Relaxed structures from a DFT study of CH3NCH2 adsorbed on Si-terminated TiSi(210) (axes b < c < a)

They can include metastable forms and reference structures, such as a clean host or a free molecule. Learned potentials proposed many of the starting structures, and made any amorphous part.

A slab (C2H5NSi32Ti32), relaxed in rev-vdW-DF2 with the first 36 atoms held:
72
Lattice="10.9641 0 0 -4.5495 8.8918 0 0 0 25" pbc="T T F"
Si -0.157 1.901 6
Si 4.657 3.206 6
Si -2.432 6.347 6
Si 2.382 7.652 6
Ti 2.087 3.151 6.142
Ti 6.984 4.295 6.142
Ti -0.188 7.597 6.142
Ti 4.709 8.741 6.142
Ti 1.447 0.019 6.636
Ti 6.344 1.162 6.636
Ti -0.828 4.465 6.636
Ti 4.069 5.608 6.636
Si 3.774 1.107 6.778
Si 8.588 2.413 6.778
Si 1.499 5.553 6.778
Si 6.313 6.859 6.778
Si 8.401 0.67 8.426
Si 2.251 1.975 8.426
Si 6.126 5.116 8.426
Si -0.024 6.421 8.426
Ti -0.319 1.92 8.568
Ti 4.578 3.064 8.568
Ti -2.594 6.366 8.568
Ti 2.303 7.51 8.568
Ti 7.73 3.234 9.062
Ti 1.663 4.377 9.062
Ti 5.455 7.68 9.062
Ti -0.612 8.823 9.062
Si 6.182 1.181 9.204
Si -0.907 4.322 9.204
Si 3.907 5.627 9.204
Si -3.182 8.768 9.204
Si -0.155 0.744 10.852
Si 3.72 3.885 10.852
Si -2.43 5.19 10.852
Si 1.445 8.331 10.852
Ti 8.231 0.693 11.02
Ti 2.174 1.819 11.036
Ti 5.943 5.125 11.04
Ti -0.101 6.269 11.045
Ti 5.313 1.994 11.489
Ti -0.746 3.143 11.516
Ti 3.064 6.438 11.547
Ti -3.022 7.59 11.503
Si 7.628 3.122 11.601
Si 1.523 4.347 11.632
Si 5.362 7.57 11.635
Si -0.762 8.788 11.616
Ti 1.287 8.403 13.348
Ti -0.212 0.642 13.353
Si 6.23 3.877 13.43
Ti 3.609 3.963 13.403
Ti -2.469 5.06 13.355
Si 3.882 8.416 13.385
Si 1.311 2.732 13.532
Si -0.987 7.179 13.527
Ti 2.921 0.812 13.754
Ti 7.852 1.907 13.763
Ti 0.593 5.242 13.762
Ti 5.478 6.286 13.829
Si 5.23 1.844 14.169
Si -0.947 3.161 14.2
Si 2.775 6.414 14.223
Si -3.258 7.598 14.174
C 4.539 4.92 15.389
H 3.683 4.189 15.502
N 4.151 6.289 15.48
H 5.332 4.621 16.092
H 4.124 8.102 16.54
C 4.276 7.032 16.739
H 5.286 6.892 17.156
H 3.529 6.682 17.47

A slab (C2H5NSi32Ti32), relaxed in rev-vdW-DF2 with the first 36 atoms held:
72
Lattice="10.9641 0 0 -4.5495 8.8918 0 0 0 25" pbc="T T F"
Si -0.157 1.901 6
Si 4.657 3.206 6
Si -2.432 6.347 6
Si 2.382 7.652 6
Ti 2.087 3.151 6.142
Ti 6.984 4.295 6.142
Ti -0.188 7.597 6.142
Ti 4.709 8.741 6.142
Ti 1.447 0.019 6.636
Ti 6.344 1.162 6.636
Ti -0.828 4.465 6.636
Ti 4.069 5.608 6.636
Si 3.774 1.107 6.778
Si 8.588 2.413 6.778
Si 1.499 5.553 6.778
Si 6.313 6.859 6.778
Si 8.401 0.67 8.426
Si 2.251 1.975 8.426
Si 6.126 5.116 8.426
Si -0.024 6.421 8.426
Ti -0.319 1.92 8.568
Ti 4.578 3.064 8.568
Ti -2.594 6.366 8.568
Ti 2.303 7.51 8.568
Ti 7.73 3.234 9.062
Ti 1.663 4.377 9.062
Ti 5.455 7.68 9.062
Ti -0.612 8.823 9.062
Si 6.182 1.181 9.204
Si -0.907 4.322 9.204
Si 3.907 5.627 9.204
Si -3.182 8.768 9.204
Si -0.155 0.744 10.852
Si 3.72 3.885 10.852
Si -2.43 5.19 10.852
Si 1.445 8.331 10.852
Ti 8.233 0.699 11.039
Ti 2.174 1.824 11.041
Ti 5.954 5.142 11.034
Ti -0.109 6.271 11.012
Ti 5.311 1.993 11.518
Ti -0.736 3.17 11.539
Ti 3.046 6.454 11.5
Ti -3.022 7.58 11.509
Si 7.612 3.138 11.625
Si 5.347 7.583 11.619
Si -0.754 8.784 11.628
Si 1.522 4.368 11.661
Ti -2.537 5.078 13.329
Ti -0.201 0.595 13.354
Si 1.322 2.674 13.443
Ti 3.593 3.892 13.361
Ti 1.318 8.362 13.352
Si 6.161 3.905 13.529
Si -0.966 7.146 13.497
Si 3.907 8.356 13.517
Ti 2.934 0.798 13.774
Ti 7.815 1.879 13.756
Ti 5.589 6.344 13.76
Ti 0.641 5.219 14.012
Si 5.219 1.82 14.201
Si -0.976 3.095 14.239
Si 2.989 6.276 14.153
Si -3.203 7.602 14.192
C -0.347 3.978 15.946
N 0.531 5.124 15.884
H -1.306 4.221 16.447
H 0.133 3.132 16.479
H 1.662 6.488 16.98
C 0.971 5.651 17.15
H 1.488 4.874 17.745
H 0.112 6.014 17.747

A slab (C2H5NSi32Ti32), relaxed in rev-vdW-DF2 with the first 36 atoms held:
72
Lattice="10.9641 0 0 -4.5495 8.8918 0 0 0 25" pbc="T T F"
Si -0.157 1.901 6
Si 4.657 3.206 6
Si -2.432 6.347 6
Si 2.382 7.652 6
Ti 2.087 3.151 6.142
Ti 6.984 4.295 6.142
Ti -0.188 7.597 6.142
Ti 4.709 8.741 6.142
Ti 1.447 0.019 6.636
Ti 6.344 1.162 6.636
Ti -0.828 4.465 6.636
Ti 4.069 5.608 6.636
Si 3.774 1.107 6.778
Si 8.588 2.413 6.778
Si 1.499 5.553 6.778
Si 6.313 6.859 6.778
Si 8.401 0.67 8.426
Si 2.251 1.975 8.426
Si 6.126 5.116 8.426
Si -0.024 6.421 8.426
Ti -0.319 1.92 8.568
Ti 4.578 3.064 8.568
Ti -2.594 6.366 8.568
Ti 2.303 7.51 8.568
Ti 7.73 3.234 9.062
Ti 1.663 4.377 9.062
Ti 5.455 7.68 9.062
Ti -0.612 8.823 9.062
Si 6.182 1.181 9.204
Si -0.907 4.322 9.204
Si 3.907 5.627 9.204
Si -3.182 8.768 9.204
Si -0.155 0.744 10.852
Si 3.72 3.885 10.852
Si -2.43 5.19 10.852
Si 1.445 8.331 10.852
Ti 8.237 0.691 11.044
Ti 2.185 1.819 11.037
Ti -0.109 6.271 11.035
Ti 5.954 5.13 11.054
Ti -0.765 3.147 11.501
Ti 3.04 6.451 11.505
Ti -3.015 7.587 11.511
Ti 5.296 1.995 11.557
Si 7.607 3.133 11.64
Si 1.516 4.353 11.598
Si 5.355 7.573 11.625
Si -0.75 8.786 11.66
Ti 1.383 8.243 13.31
Ti -0.202 0.618 13.351
Si 1.248 2.72 13.386
Ti 3.564 3.865 13.37
Ti -2.472 5.085 13.359
Si -0.939 7.168 13.542
Si 3.941 8.335 13.533
Si 6.205 3.902 13.565
Ti 3.003 0.923 13.847
Ti 7.972 1.892 13.767
Ti 0.687 5.265 13.759
Ti 5.641 6.348 13.771
Si 5.489 1.685 14.199
Si -0.895 3.214 14.21
Si 3 6.247 14.18
Si -3.169 7.659 14.2
C 3.242 2.617 15.346
N 4.208 1.587 15.502
H 3.648 3.667 15.454
H 2.382 2.522 16.029
H 5.01 0.011 16.64
C 4.394 0.909 16.791
H 3.417 0.604 17.197
H 4.893 1.579 17.511

A slab (C2H5NSi32Ti32), relaxed in rev-vdW-DF2 with the first 36 atoms held:
72
Lattice="10.9641 0 0 -4.5495 8.8918 0 0 0 25" pbc="T T F"
Si -0.157 1.901 6
Si 4.657 3.206 6
Si -2.432 6.347 6
Si 2.382 7.652 6
Ti 2.087 3.151 6.142
Ti 6.984 4.295 6.142
Ti -0.188 7.597 6.142
Ti 4.709 8.741 6.142
Ti 1.447 0.019 6.636
Ti 6.344 1.162 6.636
Ti -0.828 4.465 6.636
Ti 4.069 5.608 6.636
Si 3.774 1.107 6.778
Si 8.588 2.413 6.778
Si 1.499 5.553 6.778
Si 6.313 6.859 6.778
Si 8.401 0.67 8.426
Si 2.251 1.975 8.426
Si 6.126 5.116 8.426
Si -0.024 6.421 8.426
Ti -0.319 1.92 8.568
Ti 4.578 3.064 8.568
Ti -2.594 6.366 8.568
Ti 2.303 7.51 8.568
Ti 7.73 3.234 9.062
Ti 1.663 4.377 9.062
Ti 5.455 7.68 9.062
Ti -0.612 8.823 9.062
Si 6.182 1.181 9.204
Si -0.907 4.322 9.204
Si 3.907 5.627 9.204
Si -3.182 8.768 9.204
Si -0.155 0.744 10.852
Si 3.72 3.885 10.852
Si -2.43 5.19 10.852
Si 1.445 8.331 10.852
Ti 8.23 0.687 11.036
Ti 2.169 1.833 11.042
Ti 5.962 5.165 11.019
Ti -0.108 6.27 11.04
Ti 5.32 1.987 11.49
Ti -0.745 3.138 11.5
Ti 3.047 6.449 11.514
Si 7.635 3.132 11.593
Si 1.512 4.361 11.622
Ti -3.045 7.572 11.553
Si -0.764 8.787 11.613
Si 5.346 7.582 11.675
Ti -0.27 0.728 13.333
Si 6.104 3.843 13.309
Ti 3.567 3.926 13.347
Ti 1.333 8.361 13.35
Ti -2.605 5.106 13.446
Si 1.278 2.775 13.526
Si -0.967 7.211 13.494
Si 3.917 8.369 13.559
Ti 3.002 0.955 13.709
Ti 7.867 1.914 13.746
Ti 0.661 5.315 13.765
Ti 5.679 6.306 13.903
Si 5.283 1.831 14.195
Si -0.972 3.253 14.188
Si 2.988 6.283 14.203
Si -3.15 7.972 14.249
N 7.17 5.609 15.264
C -3.259 6.866 15.812
H 6.52 3.712 16.004
H -2.273 6.718 16.299
C 6.952 4.655 16.365
H 7.027 7.311 16.57
H 7.913 4.431 16.864
H 6.266 5.085 17.118

A slab (C2H5NSi32Ti32), relaxed in rev-vdW-DF2 with the first 36 atoms held:
72
Lattice="10.9641 0 0 -4.5495 8.8918 0 0 0 25" pbc="T T F"
Si -0.157 1.901 6
Si 4.657 3.206 6
Si -2.432 6.347 6
Si 2.382 7.652 6
Ti 2.087 3.151 6.142
Ti 6.984 4.295 6.142
Ti -0.188 7.597 6.142
Ti 4.709 8.741 6.142
Ti 1.447 0.019 6.636
Ti 6.344 1.162 6.636
Ti -0.828 4.465 6.636
Ti 4.069 5.608 6.636
Si 3.774 1.107 6.778
Si 8.588 2.413 6.778
Si 1.499 5.553 6.778
Si 6.313 6.859 6.778
Si 8.401 0.67 8.426
Si 2.251 1.975 8.426
Si 6.126 5.116 8.426
Si -0.024 6.421 8.426
Ti -0.319 1.92 8.568
Ti 4.578 3.064 8.568
Ti -2.594 6.366 8.568
Ti 2.303 7.51 8.568
Ti 7.73 3.234 9.062
Ti 1.663 4.377 9.062
Ti 5.455 7.68 9.062
Ti -0.612 8.823 9.062
Si 6.182 1.181 9.204
Si -0.907 4.322 9.204
Si 3.907 5.627 9.204
Si -3.182 8.768 9.204
Si -0.155 0.744 10.852
Si 3.72 3.885 10.852
Si -2.43 5.19 10.852
Si 1.445 8.331 10.852
Ti 8.232 0.704 11.022
Ti 2.173 1.818 11.039
Ti 5.956 5.143 11.04
Ti -0.102 6.271 11.042
Ti 5.327 2.001 11.511
Ti -0.759 3.122 11.516
Ti 3.047 6.445 11.507
Ti -3.018 7.58 11.508
Si 1.512 4.347 11.623
Si 5.352 7.587 11.613
Si -0.755 8.791 11.625
Si 7.614 3.14 11.653
Ti 1.304 8.371 13.348
Ti -0.207 0.65 13.37
Ti 3.606 3.94 13.352
Ti -2.512 5.111 13.356
Si 3.892 8.354 13.429
Si 1.344 2.742 13.505
Si 6.182 3.931 13.543
Si -0.966 7.179 13.532
Ti 2.946 0.833 13.766
Ti 0.705 5.313 13.768
Ti 5.598 6.364 13.755
Ti 7.894 1.907 13.958
Si -0.897 3.311 14.146
Si 5.221 1.852 14.184
Si 2.985 6.307 14.195
Si -3.208 7.647 14.186
H 10.408 0.827 15.428
C 9.757 1.77 15.482
N 8.372 1.47 15.737
H -0.746 2.338 16.317
H 6.989 0.596 17.022
C 8.073 0.76 16.952
H 4.031 8.666 16.965
H 8.412 1.327 17.84
